Relaxed structures: Pm-3m Mg3NF3(100) on Pm-3m SrTiO3(100)

4 cells of Mg3NF3(100) on 5 of SrTiO3(100), with [001] along [012]; the film is strained by +4.3% and +4.3% in the plane and −1.9% along its normal. The learned potential PET-MAD placed the film on the substrate, for up to three pairs of terminations. DFT then relaxed up to 6 Å on each side of the interface, with the rest of the substrate held and the rest of the film rigid, and the same atoms of each slab alone.

The interface (60 F, 60 Mg, 20 N, 75 O, 25 Sr and 25 Ti atoms), relaxed in r2SCAN+rVV10:
265
Lattice="3.902 7.804 0 -7.804 3.902 0 0 0 51.84" pbc="T T F"
O -1.954 1.948 6.757
O -5.856 5.85 6.757
O -1.954 5.85 6.757
O 1.948 5.85 6.757
O -1.954 9.752 6.757
Sr -7.8 3.904 6.966
Sr -3.898 3.904 6.966
Sr 0.004 3.904 6.966
Sr -3.898 7.806 6.966
Sr 0.004 7.806 6.966
O -0.001 1.949 8.703
Ti -1.95 1.952 8.658
O -5.854 3.9 8.702
O -1.952 3.9 8.702
O 1.95 3.9 8.702
Ti -5.852 5.854 8.658
O -3.903 5.851 8.703
Ti -1.95 5.854 8.658
O -0.001 5.851 8.703
Ti 1.952 5.854 8.658
O -1.952 7.802 8.702
O 1.95 7.802 8.702
O -3.903 9.753 8.703
Ti -1.95 9.756 8.658
O -0.001 9.753 8.703
O -1.952 1.949 10.669
Sr -7.802 3.903 10.711
Sr -3.9 3.903 10.711
Sr 0.002 3.903 10.711
O -5.854 5.851 10.669
O -1.952 5.851 10.669
O 1.95 5.851 10.669
Sr -3.9 7.805 10.711
Sr 0.002 7.805 10.711
O -1.952 9.753 10.669
O -3.902 1.951 12.604
Ti -1.951 1.951 12.604
O 0 1.951 12.604
O -5.853 3.902 12.604
O -1.951 3.902 12.604
O 1.951 3.902 12.604
Ti -5.853 5.853 12.604
O -3.902 5.853 12.604
Ti -1.951 5.853 12.604
O 0 5.853 12.604
Ti 1.951 5.853 12.604
O -1.951 7.804 12.604
O 1.951 7.804 12.604
O -3.902 9.755 12.604
Ti -1.951 9.755 12.604
Sr 0 0 14.555
O -1.951 1.951 14.555
Sr -3.902 3.902 14.555
Sr 0 3.902 14.555
O -5.853 5.853 14.555
O -1.951 5.853 14.555
O 1.951 5.853 14.555
Sr -3.902 7.804 14.555
Sr 0 7.804 14.555
O -1.951 9.755 14.555
O -3.902 1.951 16.506
Ti -1.951 1.951 16.506
O 0 1.951 16.506
O -5.853 3.902 16.506
O -1.951 3.902 16.506
O 1.951 3.902 16.506
Ti -5.853 5.853 16.506
O -3.902 5.853 16.506
Ti -1.951 5.853 16.506
O 0 5.853 16.506
Ti 1.951 5.853 16.506
O -1.951 7.804 16.506
O 1.951 7.804 16.506
O -3.902 9.755 16.506
Ti -1.951 9.755 16.506
Sr 0 0 18.457
O -1.951 1.951 18.457
Sr -3.902 3.902 18.457
Sr 0 3.902 18.457
O -5.853 5.853 18.457
O -1.951 5.853 18.457
O 1.951 5.853 18.457
Sr -3.902 7.804 18.457
Sr 0 7.804 18.457
O -1.951 9.755 18.457
O -0.016 1.872 20.26
Ti -5.876 5.892 20.337
O -5.787 7.777 20.253
O -5.795 3.919 20.44
O -1.944 3.918 20.425
Ti 1.897 5.832 20.354
O 0.026 5.853 20.372
O -1.949 7.837 20.385
O 0.014 9.74 20.408
O -3.884 9.79 20.435
Ti -1.898 9.755 20.386
Ti -1.911 1.948 20.494
Ti -1.956 5.818 20.481
O -3.919 5.856 20.51
O 1.942 7.758 20.543
Sr -3.789 7.864 22.159
Sr -3.815 11.658 22.181
O 1.927 5.414 22.34
O -6.318 5.988 22.323
O -1.913 2.096 22.379
Sr -3.841 3.754 22.403
O -1.828 5.98 22.353
Sr -0.11 7.791 22.432
O -1.877 9.78 22.459
Sr -0.322 4.019 22.785
O -4.121 5.911 23.555
O 2.068 7.644 23.622
Ti 2.08 5.702 24.097
Ti -5.989 5.881 24.055
O -5.602 4.042 24.415
O -3.842 10.064 24.439
Ti -1.9 1.349 24.497
O -0.081 1.997 24.509
Ti -2.666 6.03 24.55
O -2.143 7.904 24.522
O 0.132 9.54 24.53
Ti -1.936 9.825 24.49
O -2.07 4.327 24.609
O 0.43 6.013 24.643
O -5.685 7.683 24.591
Mg -4.753 4.208 26.337
Mg -3.92 10.897 26.335
N -3.402 6.096 26.402
N 2.205 8.472 26.375
N -1.91 10.03 26.492
Mg -0.309 2.221 26.605
Mg -1.823 4.6 26.637
F -6.252 5.489 26.583
F 2.672 5.482 26.631
Mg 0.695 6.074 26.628
Mg -5.72 7.493 26.613
Mg -2.477 7.968 26.588
Mg 0.163 9.21 26.582
F -3.131 3.232 26.899
N 0.111 4.15 26.865
F -0.643 7.422 26.88
F -3.789 11.097 28.5
F -4.818 4.287 28.581
Mg -3.705 6.11 28.59
F 1.126 6.374 28.631
F -5.456 7.181 28.601
F -2.776 8.116 28.582
Mg 2.118 8.195 28.591
F 0.186 9.169 28.639
Mg -1.86 10.179 28.594
F -0.728 2.167 28.718
F -1.885 5.109 28.718
Mg 0.038 4.177 28.781
Mg -0.787 2.241 30.742
F -2.774 3.256 30.716
N 0.174 4.239 30.738
Mg -4.75 4.258 30.683
F -6.66 5.218 30.705
Mg -1.827 5.198 30.74
N -3.735 6.183 30.694
Mg 1.119 6.229 30.679
Mg -5.643 7.193 30.68
F -0.825 7.173 30.69
Mg -2.748 8.128 30.664
N 2.117 8.144 30.698
F -4.713 9.124 30.673
Mg 0.165 9.145 30.672
N -1.816 10.104 30.665
Mg -3.772 11.05 30.685
F -0.817 2.29 32.757
F -4.719 4.241 32.757
Mg 0.159 4.241 32.757
F -1.792 5.217 32.757
Mg -3.743 6.192 32.757
F 1.134 6.192 32.757
F -5.694 7.168 32.757
F -2.768 8.143 32.757
Mg 2.11 8.143 32.757
F 0.159 9.119 32.757
Mg -1.792 10.094 32.757
F -3.743 11.07 32.757
Mg -0.817 2.29 34.809
F -2.768 3.266 34.809
Mg -4.719 4.241 34.809
N 0.159 4.241 34.809
F -6.67 5.217 34.809
Mg -1.792 5.217 34.809
N -3.743 6.192 34.809
Mg 1.134 6.192 34.809
Mg -5.694 7.168 34.809
F -0.817 7.168 34.809
Mg -2.768 8.143 34.809
N 2.11 8.143 34.809
F -4.719 9.119 34.809
Mg 0.159 9.119 34.809
N -1.792 10.094 34.809
Mg -3.743 11.07 34.809
F -0.817 2.29 36.861
F -4.719 4.241 36.861
Mg 0.159 4.241 36.861
F -1.792 5.217 36.861
Mg -3.743 6.192 36.861
F 1.134 6.192 36.861
F -5.694 7.168 36.861
F -2.768 8.143 36.861
Mg 2.11 8.143 36.861
F 0.159 9.119 36.861
Mg -1.792 10.094 36.861
F -3.743 11.07 36.861
Mg -0.817 2.29 38.913
F -2.768 3.266 38.913
Mg -4.719 4.241 38.913
N 0.159 4.241 38.913
F -6.67 5.217 38.913
Mg -1.792 5.217 38.913
N -3.743 6.192 38.913
Mg 1.134 6.192 38.913
Mg -5.694 7.168 38.913
F -0.817 7.168 38.913
Mg -2.768 8.143 38.913
N 2.11 8.143 38.913
F -4.719 9.119 38.913
Mg 0.159 9.119 38.913
N -1.792 10.094 38.913
Mg -3.743 11.07 38.913
F -0.82 2.29 40.971
F -4.722 4.241 40.971
Mg 0.158 4.239 40.968
F -1.795 5.217 40.97
Mg -3.744 6.19 40.968
F 1.131 6.192 40.971
F -5.697 7.168 40.97
F -2.771 8.143 40.971
Mg 2.109 8.141 40.968
F 0.156 9.119 40.97
Mg -1.793 10.092 40.968
F -3.746 11.07 40.97
Mg -0.826 2.291 43.044
F -2.768 3.268 43.01
Mg -4.728 4.242 43.044
N 0.154 4.24 43.015
F -6.67 5.219 43.01
Mg -1.8 5.212 43.044
N -3.748 6.191 43.015
Mg 1.125 6.193 43.044
Mg -5.702 7.163 43.044
F -0.817 7.17 43.01
Mg -2.777 8.144 43.044
N 2.105 8.142 43.015
F -4.719 9.121 43.01
Mg 0.151 9.114 43.044
N -1.797 10.093 43.015
Mg -3.751 11.064 43.044
Mg 0.155 4.242 45.027
Mg -3.747 6.193 45.027
Mg 2.106 8.144 45.027
Mg -1.796 10.095 45.027
F -0.826 2.294 45.099
F -4.728 4.245 45.099
F -1.801 5.211 45.099
F 1.125 6.196 45.099
F -5.702 7.162 45.099
F -2.777 8.147 45.099
F 0.15 9.113 45.099
F -3.751 11.064 45.099

The strained slab of Pm-3m Mg3NF3(100) alone (60 F, 60 Mg and 20 N atoms), relaxed in r2SCAN+rVV10:
140
Lattice="3.902 7.804 0 -7.804 3.902 0 0 0 32" pbc="T T F"
F -2.763 3.27 6.663
F -6.665 5.221 6.663
F -0.812 7.172 6.663
F -4.714 9.123 6.663
Mg -0.814 2.295 6.817
Mg -4.715 4.246 6.817
N 0.163 4.246 6.824
Mg -1.788 5.221 6.817
N -3.739 6.197 6.824
Mg 1.138 6.197 6.817
Mg -5.69 7.172 6.817
Mg -2.764 8.148 6.817
N 2.114 8.148 6.824
Mg 0.163 9.123 6.817
N -1.788 10.099 6.824
Mg -3.739 11.074 6.817
F -0.812 2.295 8.883
F -4.714 4.246 8.883
Mg 0.163 4.246 8.886
F -1.787 5.221 8.883
Mg -3.739 6.197 8.886
F 1.139 6.197 8.883
F -5.689 7.172 8.883
F -2.763 8.148 8.883
Mg 2.114 8.148 8.886
F 0.164 9.123 8.883
Mg -1.788 10.099 8.886
F -3.738 11.074 8.883
Mg -0.812 2.295 10.947
F -2.762 3.271 10.943
Mg -4.714 4.246 10.947
N 0.163 4.246 10.947
F -6.664 5.222 10.943
Mg -1.788 5.221 10.947
N -3.739 6.197 10.947
Mg 1.139 6.197 10.947
Mg -5.69 7.171 10.947
F -0.811 7.173 10.943
Mg -2.763 8.148 10.947
N 2.114 8.148 10.947
F -4.713 9.124 10.943
Mg 0.163 9.122 10.947
N -1.788 10.099 10.947
Mg -3.739 11.073 10.947
F -0.812 2.295 13.006
F -4.714 4.246 13.006
Mg 0.164 4.246 13.006
F -1.787 5.221 13.006
Mg -3.738 6.197 13.006
F 1.139 6.197 13.006
F -5.689 7.172 13.006
F -2.763 8.148 13.006
Mg 2.115 8.148 13.006
F 0.164 9.123 13.006
Mg -1.787 10.099 13.006
F -3.738 11.074 13.006
Mg -0.812 2.295 15.058
F -2.763 3.27 15.058
Mg -4.714 4.246 15.058
N 0.164 4.246 15.058
F -6.664 5.221 15.058
Mg -1.787 5.221 15.058
N -3.738 6.197 15.058
Mg 1.139 6.197 15.058
Mg -5.689 7.172 15.058
F -0.812 7.172 15.058
Mg -2.763 8.148 15.058
N 2.115 8.148 15.058
F -4.714 9.123 15.058
Mg 0.164 9.123 15.058
N -1.787 10.099 15.058
Mg -3.738 11.074 15.058
F -0.812 2.295 17.11
F -4.714 4.246 17.11
Mg 0.164 4.246 17.11
F -1.787 5.221 17.11
Mg -3.738 6.197 17.11
F 1.139 6.197 17.11
F -5.689 7.172 17.11
F -2.763 8.148 17.11
Mg 2.115 8.148 17.11
F 0.164 9.123 17.11
Mg -1.787 10.099 17.11
F -3.738 11.074 17.11
Mg -0.812 2.295 19.161
F -2.763 3.27 19.161
Mg -4.714 4.246 19.161
N 0.164 4.246 19.161
F -6.664 5.221 19.161
Mg -1.787 5.221 19.161
N -3.738 6.197 19.161
Mg 1.139 6.197 19.161
Mg -5.689 7.172 19.161
F -0.812 7.172 19.161
Mg -2.763 8.148 19.161
N 2.115 8.148 19.161
F -4.714 9.123 19.161
Mg 0.164 9.123 19.161
N -1.787 10.099 19.161
Mg -3.738 11.074 19.161
F -0.815 2.295 21.219
F -4.717 4.246 21.219
Mg 0.163 4.244 21.217
F -1.79 5.222 21.219
Mg -3.739 6.195 21.217
F 1.136 6.197 21.219
F -5.692 7.173 21.219
F -2.766 8.148 21.219
Mg 2.114 8.146 21.217
F 0.161 9.124 21.219
Mg -1.788 10.097 21.217
F -3.741 11.075 21.219
Mg -0.82 2.296 23.293
F -2.763 3.272 23.259
Mg -4.722 4.247 23.293
N 0.159 4.245 23.264
F -6.665 5.223 23.259
Mg -1.794 5.216 23.292
N -3.743 6.196 23.264
Mg 1.131 6.198 23.293
Mg -5.696 7.167 23.292
F -0.812 7.174 23.259
Mg -2.771 8.149 23.293
N 2.11 8.147 23.264
F -4.714 9.125 23.259
Mg 0.157 9.118 23.292
N -1.792 10.098 23.264
Mg -3.745 11.069 23.292
F -0.821 2.299 25.347
F -4.723 4.25 25.347
Mg 0.16 4.247 25.276
F -1.795 5.216 25.348
Mg -3.742 6.198 25.276
F 1.13 6.201 25.347
F -5.697 7.167 25.348
Mg 2.111 8.149 25.276
F -2.772 8.152 25.347
F 0.156 9.118 25.348
Mg -1.791 10.1 25.276
F -3.746 11.069 25.348

The interface (60 F, 60 Mg, 20 N, 75 O, 25 Sr and 25 Ti atoms), relaxed in r2SCAN+rVV10:
265
Lattice="3.902 7.804 0 -7.804 3.902 0 0 0 51.84" pbc="T T F"
O -3.856 1.98 6.783
O 0.046 1.979 6.783
O -5.815 3.937 6.777
O -1.913 3.937 6.777
O -3.856 5.881 6.783
O 0.046 5.881 6.783
O -5.815 7.839 6.777
O -1.913 7.839 6.777
O 1.989 7.839 6.777
O -3.856 9.783 6.783
Ti -2.012 1.904 6.871
Ti -5.914 5.806 6.871
Ti -2.012 5.806 6.871
Ti 1.89 5.806 6.871
Ti -2.012 9.708 6.871
Sr -3.937 3.886 8.611
Sr -0.035 3.886 8.611
Sr -3.937 7.787 8.611
Sr -0.035 7.787 8.611
Sr 3.867 7.787 8.611
O -1.932 1.957 8.711
O -5.834 5.859 8.711
O -1.932 5.859 8.711
O 1.97 5.859 8.711
O -1.932 9.761 8.711
Ti -1.994 1.948 10.679
O -3.88 1.952 10.662
O 0.022 1.952 10.662
O -5.825 3.902 10.662
O -1.923 3.902 10.662
Ti -5.896 5.85 10.679
Ti -1.994 5.85 10.679
Ti 1.908 5.85 10.679
O -3.88 5.854 10.662
O 0.022 5.854 10.662
O -5.825 7.804 10.662
O -1.923 7.804 10.662
O 1.979 7.804 10.662
O -3.88 9.756 10.662
Ti -1.994 9.752 10.679
Sr 0 0 12.601
O -1.951 1.951 12.601
Sr -3.902 3.902 12.601
Sr 0 3.902 12.601
O -5.853 5.853 12.601
O -1.951 5.853 12.601
O 1.951 5.853 12.601
Sr -3.902 7.804 12.601
Sr 0 7.804 12.601
O -1.951 9.755 12.601
O -3.902 1.951 14.552
Ti -1.951 1.951 14.552
O 0 1.951 14.552
O -5.853 3.902 14.552
O -1.951 3.902 14.552
O 1.951 3.902 14.552
Ti -5.853 5.853 14.552
O -3.902 5.853 14.552
Ti -1.951 5.853 14.552
O 0 5.853 14.552
Ti 1.951 5.853 14.552
O -1.951 7.804 14.552
O 1.951 7.804 14.552
O -3.902 9.755 14.552
Ti -1.951 9.755 14.552
Sr 0 0 16.503
O -1.951 1.951 16.503
Sr -3.902 3.902 16.503
Sr 0 3.902 16.503
O -5.853 5.853 16.503
O -1.951 5.853 16.503
O 1.951 5.853 16.503
Sr -3.902 7.804 16.503
Sr 0 7.804 16.503
O -1.951 9.755 16.503
O -3.902 1.951 18.454
Ti -1.951 1.951 18.454
O 0 1.951 18.454
O -5.853 3.902 18.454
O -1.951 3.902 18.454
O 1.951 3.902 18.454
Ti -5.853 5.853 18.454
O -3.902 5.853 18.454
Ti -1.951 5.853 18.454
O 0 5.853 18.454
Ti 1.951 5.853 18.454
O -1.951 7.804 18.454
O 1.951 7.804 18.454
O -3.902 9.755 18.454
Ti -1.951 9.755 18.454
O -5.851 5.853 20.324
O -1.979 1.943 20.42
Sr -3.895 3.908 20.357
Sr -0.01 3.898 20.358
O -1.921 5.861 20.42
O 1.944 5.882 20.42
Sr -3.91 7.813 20.357
Sr -0.002 7.805 20.384
O -1.941 9.726 20.42
Sr -3.899 11.698 20.358
O -0.001 1.928 22.219
O -5.827 3.899 22.218
O 1.929 3.906 22.219
O -3.897 5.877 22.218
Ti -5.857 5.854 22.301
O -3.851 1.929 22.402
Ti -1.944 1.899 22.407
Ti 1.89 5.844 22.407
Ti -1.966 5.91 22.407
O -0.047 5.872 22.399
O 1.935 7.754 22.4
O -1.927 7.853 22.4
Ti -1.903 9.767 22.406
O -1.95 3.902 22.48
O -3.897 9.754 22.48
Sr -0.016 3.737 24.07
Sr -7.641 3.888 24.07
Sr -3.89 4.068 24.069
O -5.851 5.853 24.139
Sr -4.071 7.817 24.069
O -1.679 1.733 24.352
O 1.733 5.582 24.352
O -2.223 6.073 24.352
Sr -0.003 7.81 24.364
O -1.731 10.028 24.352
Mg -1.403 1.409 26.372
F -3.333 1.9 26.414
F -0.158 2.983 26.384
F -6.884 3.745 26.384
F -3.744 4.825 26.384
Mg 1.407 5.308 26.371
F -0.569 5.908 26.414
Mg -2.498 6.399 26.372
F 1.895 7.238 26.414
F -4.822 7.965 26.384
F -1.894 8.374 26.415
Mg -1.407 10.305 26.372
N -1.032 1.087 28.434
N -4.987 2.873 28.434
Mg 0.04 2.986 28.378
Mg -6.887 3.94 28.379
F -1.95 3.905 28.414
Mg -3.942 4.823 28.378
N 1.085 4.936 28.434
F -5.853 5.856 28.369
N -2.87 6.722 28.434
Mg -4.819 7.77 28.379
F -3.901 9.758 28.416
Mg -3.042 1.981 28.521
Mg -0.861 5.826 28.521
Mg 1.976 6.947 28.522
Mg -1.976 8.665 28.521
F 0 7.806 28.561
Mg -0.956 1.063 30.501
F -2.955 1.99 30.527
Mg -4.962 2.949 30.501
F 0.043 2.96 30.488
F -6.859 3.945 30.488
F -3.943 4.849 30.488
Mg 1.06 4.861 30.501
F -0.945 5.819 30.527
Mg -2.946 6.746 30.501
F 1.987 6.861 30.527
F -4.846 7.765 30.488
F -1.986 8.752 30.527
N -0.975 0.978 32.564
Mg -2.926 1.954 32.564
N -4.877 2.929 32.564
Mg 0.001 2.929 32.564
Mg -6.828 3.905 32.564
F -1.95 3.905 32.564
Mg -3.901 4.88 32.564
N 0.976 4.88 32.564
F -5.852 5.856 32.564
Mg -0.975 5.856 32.564
N -2.926 6.831 32.564
Mg 1.952 6.831 32.564
Mg -4.877 7.807 32.564
F 0.001 7.807 32.564
Mg -1.95 8.782 32.564
F -3.901 9.758 32.564
Mg -0.975 0.978 34.616
F -2.926 1.954 34.616
Mg -4.877 2.929 34.616
F 0.001 2.929 34.616
F -6.828 3.905 34.616
F -3.901 4.88 34.616
Mg 0.976 4.88 34.616
F -0.975 5.856 34.616
Mg -2.926 6.831 34.616
F 1.952 6.831 34.616
F -4.877 7.807 34.616
F -1.95 8.782 34.616
N -0.975 0.978 36.668
Mg -2.926 1.954 36.668
N -4.877 2.929 36.668
Mg 0.001 2.929 36.668
Mg -6.828 3.905 36.668
F -1.95 3.905 36.668
Mg -3.901 4.88 36.668
N 0.976 4.88 36.668
F -5.852 5.856 36.668
Mg -0.975 5.856 36.668
N -2.926 6.831 36.668
Mg 1.952 6.831 36.668
Mg -4.877 7.807 36.668
F 0.001 7.807 36.668
Mg -1.95 8.782 36.668
F -3.901 9.758 36.668
Mg -0.975 0.978 38.72
F -2.926 1.954 38.72
Mg -4.877 2.929 38.72
F 0.001 2.929 38.72
F -6.828 3.905 38.72
F -3.901 4.88 38.72
Mg 0.976 4.88 38.72
F -0.975 5.856 38.72
Mg -2.926 6.831 38.72
F 1.952 6.831 38.72
F -4.877 7.807 38.72
F -1.95 8.782 38.72
N -0.976 0.977 40.775
Mg -2.928 1.952 40.781
N -4.877 2.928 40.775
Mg 0.001 2.927 40.781
Mg -6.83 3.903 40.781
F -1.951 3.906 40.77
Mg -3.901 4.878 40.781
N 0.975 4.879 40.775
F -5.853 5.857 40.77
Mg -0.977 5.854 40.781
N -2.927 6.83 40.775
Mg 1.951 6.829 40.781
Mg -4.879 7.805 40.781
F 0 7.808 40.77
Mg -1.95 8.78 40.781
F -3.902 9.759 40.77
Mg -0.983 0.978 42.844
F -2.927 1.95 42.836
Mg -4.885 2.929 42.844
F -0.004 2.931 42.837
F -6.829 3.901 42.836
F -3.906 4.882 42.837
Mg 0.968 4.88 42.844
F -0.976 5.852 42.836
Mg -2.933 6.831 42.844
F 1.947 6.833 42.837
F -4.878 7.803 42.836
F -1.955 8.784 42.837
N -0.981 0.977 44.908
Mg -2.932 1.953 44.917
N -4.883 2.927 44.908
Mg -0.006 2.928 44.917
Mg -6.834 3.904 44.917
Mg -3.908 4.879 44.917
N 0.97 4.878 44.908
Mg -0.981 5.855 44.917
N -2.932 6.829 44.908
Mg 1.945 6.83 44.917
Mg -4.883 7.806 44.917
Mg -1.957 8.781 44.917
F -1.954 3.904 45.067
F -5.856 5.855 45.067
F -0.003 7.806 45.067
F -3.905 9.757 45.067

The strained slab of Pm-3m Mg3NF3(100) alone (60 F, 60 Mg and 20 N atoms), relaxed in r2SCAN+rVV10:
140
Lattice="3.902 7.804 0 -7.804 3.902 0 0 0 32" pbc="T T F"
F -2.931 1.956 6.644
F 0.005 2.935 6.644
F -6.835 3.907 6.644
F -3.898 4.885 6.644
F -0.975 5.854 6.644
F 1.957 6.835 6.644
F -4.875 7.805 6.644
F -1.943 8.786 6.644
Mg -0.971 0.969 6.734
Mg -4.872 2.921 6.734
Mg 0.971 4.875 6.734
Mg -2.93 6.827 6.734
N -0.974 0.98 8.736
Mg -2.923 1.957 8.713
N -4.876 2.931 8.736
Mg 0.002 2.929 8.713
Mg -6.827 3.904 8.713
F -1.95 3.906 8.74
Mg -3.903 4.882 8.713
N 0.977 4.882 8.736
F -5.851 5.857 8.74
Mg -0.975 5.856 8.713
N -2.925 6.832 8.736
Mg 1.95 6.833 8.713
Mg -4.875 7.81 8.713
F 0.001 7.808 8.741
Mg -1.949 8.782 8.713
F -3.9 9.759 8.74
Mg -0.972 0.979 10.788
F -2.924 1.955 10.78
Mg -4.874 2.93 10.788
F 0.003 2.931 10.78
F -6.826 3.906 10.78
F -3.9 4.882 10.78
Mg 0.978 4.881 10.788
F -0.972 5.856 10.78
Mg -2.924 6.832 10.788
F 1.954 6.833 10.78
F -4.874 7.808 10.78
F -1.948 8.784 10.78
N -0.971 0.98 12.842
Mg -2.922 1.955 12.842
N -4.873 2.93 12.842
Mg 0.004 2.93 12.842
Mg -6.824 3.906 12.842
F -1.947 3.906 12.842
Mg -3.898 4.881 12.842
N 0.98 4.881 12.842
F -5.849 5.857 12.842
Mg -0.971 5.857 12.842
N -2.922 6.832 12.842
Mg 1.955 6.832 12.842
Mg -4.873 7.808 12.842
F 0.004 7.808 12.842
Mg -1.947 8.784 12.842
F -3.898 9.759 12.842
Mg -0.971 0.98 14.894
F -2.922 1.955 14.894
Mg -4.873 2.93 14.894
F 0.004 2.93 14.894
F -6.824 3.906 14.894
F -3.898 4.881 14.894
Mg 0.98 4.881 14.894
F -0.971 5.857 14.894
Mg -2.922 6.832 14.894
F 1.955 6.832 14.894
F -4.873 7.808 14.894
F -1.947 8.784 14.894
N -0.971 0.98 16.946
Mg -2.922 1.955 16.946
N -4.873 2.93 16.946
Mg 0.004 2.93 16.946
Mg -6.824 3.906 16.946
F -1.947 3.906 16.946
Mg -3.898 4.881 16.946
N 0.98 4.881 16.946
F -5.849 5.857 16.946
Mg -0.971 5.857 16.946
N -2.922 6.832 16.946
Mg 1.955 6.832 16.946
Mg -4.873 7.808 16.946
F 0.004 7.808 16.946
Mg -1.947 8.784 16.946
F -3.898 9.759 16.946
Mg -0.971 0.98 18.998
F -2.922 1.955 18.998
Mg -4.873 2.93 18.998
F 0.004 2.93 18.998
F -6.824 3.906 18.998
F -3.898 4.881 18.998
Mg 0.98 4.881 18.998
F -0.971 5.857 18.998
Mg -2.922 6.832 18.998
F 1.955 6.832 18.998
F -4.873 7.808 18.998
F -1.947 8.784 18.998
F -1.948 3.907 21.047
F -5.85 5.858 21.047
F 0.003 7.809 21.047
F -3.899 9.76 21.047
N -0.972 0.979 21.052
Mg -2.925 1.953 21.058
N -4.874 2.929 21.052
Mg 0.004 2.928 21.059
Mg -6.827 3.904 21.058
Mg -3.898 4.879 21.059
N 0.979 4.88 21.052
Mg -0.974 5.855 21.058
N -2.923 6.831 21.052
Mg 1.955 6.83 21.059
Mg -4.876 7.806 21.058
Mg -1.947 8.781 21.059
Mg -0.979 0.979 23.122
F -2.924 1.952 23.114
Mg -4.881 2.93 23.122
F 0 2.932 23.114
F -6.826 3.903 23.114
F -3.902 4.883 23.114
Mg 0.972 4.881 23.122
F -0.973 5.854 23.114
Mg -2.93 6.832 23.122
F 1.95 6.834 23.114
F -4.875 7.805 23.114
F -1.951 8.785 23.114
N -0.978 0.978 25.185
Mg -2.929 1.954 25.195
N -4.88 2.929 25.185
Mg -0.003 2.929 25.195
Mg -6.831 3.905 25.195
Mg -3.905 4.88 25.195
N 0.973 4.88 25.185
Mg -0.978 5.856 25.195
N -2.929 6.831 25.185
Mg 1.948 6.831 25.195
Mg -4.88 7.807 25.195
Mg -1.954 8.782 25.195
F -1.95 3.906 25.345
F -5.852 5.857 25.345
F 0.001 7.808 25.345
F -3.901 9.759 25.345
